Relaxed point defects in Nb3C (Pmmn)

Each is one defect in a periodic cell, named by the atoms that it adds and removes. Nearby atoms may have rearranged, and its site needn't be the most stable one. Unless it was free, the lattice is the bulk crystal's, which may come from another functional.

One interstitial Se atom (C16Nb48Se), relaxed in r2SCAN with the lattice free:
65
Lattice="0.0012 8.88 6.227 -0.0155 -8.7468 6.0354 9.2593 0.0751 6.1209" pbc="T T T"
C 1.085 -2.234 2.633
Nb 1.114 2.247 3.289
C 3.454 -0.795 3.996
Nb 1.252 -0.582 3.998
Nb 1.087 -3.855 4.062
Nb 1.097 5.143 4.397
Nb 3.429 3.825 5.023
Nb 3.447 0.95 5.104
C 5.777 -2.164 5.706
Se 1.071 -2.171 5.793
Nb 3.599 -2.076 5.888
C 1.09 6.65 5.861
Nb 1.121 -6.577 6.298
Nb 1.079 2.273 6.376
Nb 5.774 2.272 6.355
C 3.429 2.38 6.624
Nb 5.738 -3.635 7.284
Nb 5.759 -0.612 7.279
Nb 1.082 5.142 7.361
Nb 5.741 5.138 7.367
Nb 1.125 8.159 7.362
Nb 1.12 -3.807 7.546
Nb 1.11 -0.475 7.532
Nb 3.458 -5.046 7.964
Nb 8.067 0.751 8.039
Nb 3.441 -8.072 8.097
Nb 3.46 0.807 8.087
Nb 8.041 3.749 8.051
Nb 3.429 3.788 8.114
C 5.741 -2.105 8.792
C 1.104 -2.119 8.899
C 5.767 6.639 8.881
Nb 3.421 -2.101 9.021
Nb 8.042 -2.148 8.956
Nb 3.426 6.479 8.972
Nb 5.735 -6.494 9.341
Nb 1.092 2.269 9.417
Nb 5.752 2.28 9.445
C 3.426 -6.432 9.546
C 3.427 2.285 9.646
C 8.062 2.274 9.595
Nb 5.722 -3.6 10.328
Nb 5.731 -0.587 10.345
Nb 1.087 -0.582 10.43
Nb 5.77 5.161 10.44
Nb 5.666 8.177 10.367
Nb 8.016 -8.008 11.02
Nb 8.034 -5.016 11.002
Nb 8.068 0.786 11.106
Nb 3.431 3.797 11.137
Nb 8.05 3.789 11.11
Nb 3.423 0.799 11.156
C 5.666 -2.106 11.843
Nb 3.416 -2.084 12.018
Nb 7.848 -2.097 12.095
Nb 8.02 6.726 12.134
Nb 5.724 2.312 12.488
C 8.067 -6.497 12.561
C 3.424 2.295 12.709
C 8.028 2.305 12.656
Nb 5.707 -0.59 13.402
Nb 8.003 0.836 14.194
Nb 8.031 3.836 14.16
Nb 8.054 -2.077 15.125
C 8.038 2.352 15.723
